Relaxed surfaces of FeCoB (Ima2)

Miller indices refer to the conventional cell with roughly a = 4.2 Å, b = 5.0 Å, c = 5.0 Å. A slab's termination, or an adsorbate's site, needn't be the most stable one. Unless it was free, the lattice is the bulk crystal's, which may come from another functional.

A (112) slab (12 B, 12 Co and 12 Fe atoms, net moment 46.8 μB), relaxed in r2SCAN with the first 12 atoms held:
36
Lattice="4.1332 0 0 0.9787 6.4734 0 0 0 25.0572" pbc="T T F"
B 3.071 5.439 11.04
Co 4.158 1.959 11.19
Fe 2.057 3.587 11.501
Co 1.012 5.755 11.511
Fe 2.116 0.967 11.854
B 4.122 3.937 12.032
B 1.041 2.435 13.025
Co 3.107 5.429 13.175
Fe 4.16 0.583 13.486
Co 3.115 2.752 13.495
Fe 1.065 4.437 13.839
B 2.092 0.933 14.017
B 2.008 4.981 7.163
Co 3.141 1.638 7.431
B 3.044 3.67 7.529
Co 4.117 5.403 7.473
Fe 0.992 3.141 7.577
Fe 1.081 0.47 7.798
B 4.228 1.868 9.108
Co 2.054 4.967 9.239
Fe 3.101 0.094 9.49
Co 2.088 2.279 9.551
Fe 4.118 3.934 9.806
B 1.036 0.468 10.039
B 4.13 5.892 15.036
Co 1.116 2.454 15.199
Fe 3.056 4.039 15.52
Co 2.069 6.265 15.502
Fe 3.201 1.455 15.753
B 0.96 4.493 15.967
Co 4.145 5.929 17.157
B 2.164 2.728 17.267
Co 4.223 3.206 17.428
Fe 1.115 0.929 17.595
Fe 2.122 4.809 17.739
B 3.183 1.396 17.824

A (121) slab (12 B, 12 Co and 12 Fe atoms, net moment 46.8 μB), relaxed in r2SCAN with the first 12 atoms held:
36
Lattice="4.1332 0 0 -0.9781 6.4731 0 0 0 25.0576" pbc="T T F"
B 3.07 0.479 11.04
Fe 1.064 3.446 11.216
Co 1.011 0.788 11.515
Fe 3.109 5.098 11.502
Co 3.107 2.447 11.868
B 1.041 5.45 12.033
B -0.011 3.948 13.025
Fe 3.094 0.443 13.201
Fe 1.005 2.095 13.487
Co 2.063 4.257 13.5
Co 0.026 5.917 13.853
B 3.071 2.446 14.018
B 0.069 0.107 7.187
Fe 2.118 3.091 7.297
Co 2.106 0.443 7.465
Fe 0.122 4.697 7.596
B 2.217 5.197 7.568
Co 0.025 2.013 7.89
B 0.959 3.406 9.112
Fe -0.968 6.434 9.262
Fe 2.062 1.593 9.503
Co 3.055 3.813 9.479
Co 1.075 5.437 9.864
B -0.007 1.993 10.027
B 2.016 0.946 15.028
Fe -0.023 3.929 15.23
Co -0.056 1.293 15.496
Fe 2.125 5.544 15.508
Co 2.035 2.924 15.794
B 0.106 6.044 15.932
Fe 2.057 0.938 17.249
B 2.983 4.209 17.327
Co 0.94 4.698 17.395
Fe -0.044 2.42 17.587
Co 3.105 6.241 17.602
B 1.988 2.911 17.856

A (110) slab (8 B, 8 Co and 8 Fe atoms, net moment 31.5 μB), relaxed in r2SCAN with the first 10 atoms held:
24
Lattice="4.1332 0 0 -1.0519 3.9971 0 0 0 25.9362" pbc="T T F"
B 2.091 1.55 10.571
Fe 0.026 2.119 10.856
Co 1.084 0.235 11.919
B 3.143 0.74 12.178
Co 2.128 2.617 12.437
Fe 0.085 2.074 13.499
B -0.99 3.926 13.785
Fe 2.129 0.498 14.071
Co 2.135 2.611 15.133
B 0.061 3.115 15.392
Fe 1.098 1.252 7.131
B 0.108 3.129 7.498
Fe 2.114 3.702 7.6
Co 3.14 1.819 8.64
B 1.066 2.38 8.984
Co 1.083 0.254 9.254
Fe 2.132 3.693 10.298
Co 0.095 0.999 15.645
Fe 2.191 0.451 16.685
B 1.113 2.282 17.01
Fe 3.181 2.891 17.328
Co 0.059 1.013 18.367
B 2.075 1.533 18.527
Co 1.155 3.406 18.739

A (101) slab (8 B, 8 Co and 8 Fe atoms, net moment 31.3 μB), relaxed in r2SCAN with the first 10 atoms held:
24
Lattice="4.1332 0 0 1.0513 3.9973 0 0 0 25.9296" pbc="T T F"
B 0.062 0.048 10.572
Co 4.231 2.183 10.823
Fe 2.189 2.714 11.892
B 1.114 0.859 12.179
Co 3.188 0.35 12.431
Fe 4.233 2.237 13.499
B 2.165 1.669 13.786
Co 2.201 3.804 14.038
Fe 3.241 0.338 15.106
B 3.217 2.48 15.394
Fe 1.179 2.921 7.109
B 3.229 2.508 7.473
Co 2.186 0.569 7.621
Fe 4.264 1.091 8.625
B 4.196 3.237 8.979
Co 2.13 2.721 9.239
Fe 2.134 0.613 10.297
Co 1.154 1.964 15.638
Fe 2.208 3.858 16.669
B 4.28 3.285 17.008
Co 3.24 1.435 17.298
Fe 1.186 1.932 18.344
B 0.066 0.035 18.496
Co 3.227 3.591 18.756

A (011) slab (6 B, 6 Co and 6 Fe atoms, net moment 22.8 μB), relaxed in r2SCAN with the first 6 atoms held:
18
Lattice="4.1332 0 0 -2.03 3.6003 0 0 0 23.6377" pbc="T T F"
Fe 1.064 0.586 10.646
Co 1.077 2.993 10.639
Fe 3.109 1.806 11.795
B 4.122 0.006 12.432
B 1.041 1.807 12.432
Co 2.063 0.002 12.999
Fe 2.114 2.387 7.075
Co 0.028 1.191 7.214
Fe 0.048 3.594 8.077
B 1.057 1.802 8.883
B 2.104 3.595 8.883
Co 3.109 1.805 9.44
Co 0.028 1.191 14.184
Fe 2.101 2.394 14.224
Fe 0.099 3.564 15.433
B 0.078 0.119 16.031
B 0.987 1.674 16.031
Co 3.062 1.833 16.365

A (211) slab (12 B, 12 Co and 12 Fe atoms, net moment 46.2 μB), relaxed in r2SCAN with the first 14 atoms held:
36
Lattice="4.1332 0 0 -0.0006 7.1378 0 0 0 24.334" pbc="T T F"
Fe 0.085 5.342 10.063
Co 3.179 1.78 10.67
B 0.061 3.556 11.284
Fe 2.129 4.192 11.284
Co 2.135 6.558 11.28
B 0.061 7.125 11.284
Fe 1.137 1.773 11.864
Co 0.098 5.349 12.471
Fe 3.181 0.624 13.084
Co 3.187 2.989 13.08
B 1.113 3.556 13.085
B 1.113 7.125 13.085
Fe 2.188 5.342 13.664
Co 1.149 1.78 14.271
Co 1.147 1.753 7.242
Fe 0.107 4.125 7.654
B 2.169 3.486 7.792
Co 0.088 6.619 7.764
B 2.186 7.126 7.77
Fe 3.23 1.763 8.268
Co 2.143 5.306 8.691
Fe 1.083 0.622 9.515
Co 1.056 3.001 9.509
B 3.118 3.559 9.488
B 3.116 7.106 9.476
Fe 0.103 4.203 14.845
Co 0.128 6.559 14.842
B 2.194 0.013 14.877
B 2.179 3.539 14.896
Fe 3.24 1.775 15.648
Co 2.148 5.368 16.077
Co 1.126 3.019 16.607
B 3.124 3.611 16.559
B 3.154 7.068 16.555
Fe 1.088 0.596 16.677
Fe 0.105 5.326 17.149

A (233) slab (20 B, 20 Co and 20 Fe atoms, net moment 77.4 μB), relaxed in r2SCAN with the first 24 atoms held:
60
Lattice="7.1378 0 0 0.0003 7.2011 0 0 0 23.4754" pbc="T T F"
Fe 1.773 2.323 10.17
B 3.556 3.544 10.206
B 7.125 3.544 10.206
Co 1.78 4.73 10.182
Fe 0.624 7.144 10.204
Co 2.989 7.14 10.198
Fe 5.342 0.513 11.203
B 3.556 1.733 11.239
B 7.125 1.733 11.239
Co 5.349 2.92 11.215
Fe 4.193 5.333 11.238
Co 6.558 5.33 11.232
Co 1.78 1.109 12.248
Fe 1.774 5.903 12.236
Fe 0.624 3.522 12.271
Co 2.989 3.519 12.265
B 3.557 7.124 12.272
B 7.126 7.124 12.272
Fe 4.193 1.712 13.304
Co 6.558 1.708 13.298
Fe 5.343 4.092 13.269
B 3.557 5.313 13.306
B 7.126 5.313 13.306
Co 5.35 6.499 13.281
Co 5.387 3.001 7.133
Fe 5.373 0.581 7.168
B 3.659 1.846 7.236
B 7.08 1.804 7.184
Fe 4.188 5.447 7.156
Co 6.561 5.498 7.348
B 0.212 0.16 7.585
B 3.466 0.15 7.816
Co 1.81 1.289 8.024
Fe 0.63 3.543 8.05
Co 3.018 3.578 8.144
Fe 1.789 6.002 8.099
Fe 5.36 4.133 9.138
Fe 4.217 1.734 9.229
Co 6.577 1.751 9.214
B 0.029 5.262 9.241
B 3.533 5.291 9.218
Co 5.283 6.564 9.174
Fe 1.763 2.267 14.308
B 3.565 3.608 14.276
B 7.104 3.55 14.301
Co 1.777 4.71 14.304
Fe 0.636 7.105 14.256
Co 2.98 7.096 14.273
Co 5.344 2.843 15.35
Fe 4.207 5.301 15.442
Co 6.594 5.285 15.378
Fe 5.342 0.308 15.457
B 7.009 1.511 15.608
B 3.665 1.517 15.682
Co 2.91 3.372 16.181
B 0.067 7.041 16.245
Co 1.756 0.997 16.29
Fe 0.599 3.373 16.307
B 3.476 7.08 16.27
Fe 1.814 5.764 16.386

A (100) slab (10 B, 10 Co and 10 Fe atoms, net moment 38.5 μB), relaxed in r2SCAN with the first 12 atoms held:
30
Lattice="5.0469 0 0 0 5.0474 0 0 0 23.5217" pbc="T T F"
B 5.028 0 10.197
B 2.505 2.524 10.197
Fe 1.694 0.813 11.24
Fe 4.218 1.711 11.24
Co 0.848 3.379 11.24
Co 3.372 4.192 11.24
B 5.028 0 12.282
B 2.505 2.524 12.282
Co 3.372 0.855 13.324
Co 0.848 1.669 13.324
Fe 4.218 3.337 13.324
Fe 1.694 4.234 13.324
Fe 1.656 0.835 7.061
Fe 4.179 1.688 7.061
Co 0.836 3.365 7.12
Co 3.36 4.206 7.12
B 2.495 2.532 8.047
B 5.018 5.039 8.047
Fe 4.221 3.332 9.15
Fe 1.697 4.239 9.15
Co 3.371 0.867 9.15
Co 0.848 1.656 9.15
B 5.022 0.028 14.284
B 2.498 2.496 14.284
Co 0.857 3.395 15.407
Co 3.38 4.176 15.407
Fe 1.65 0.848 15.495
Fe 4.173 1.676 15.495
B 2.477 2.594 16.13
B 5.001 4.977 16.13
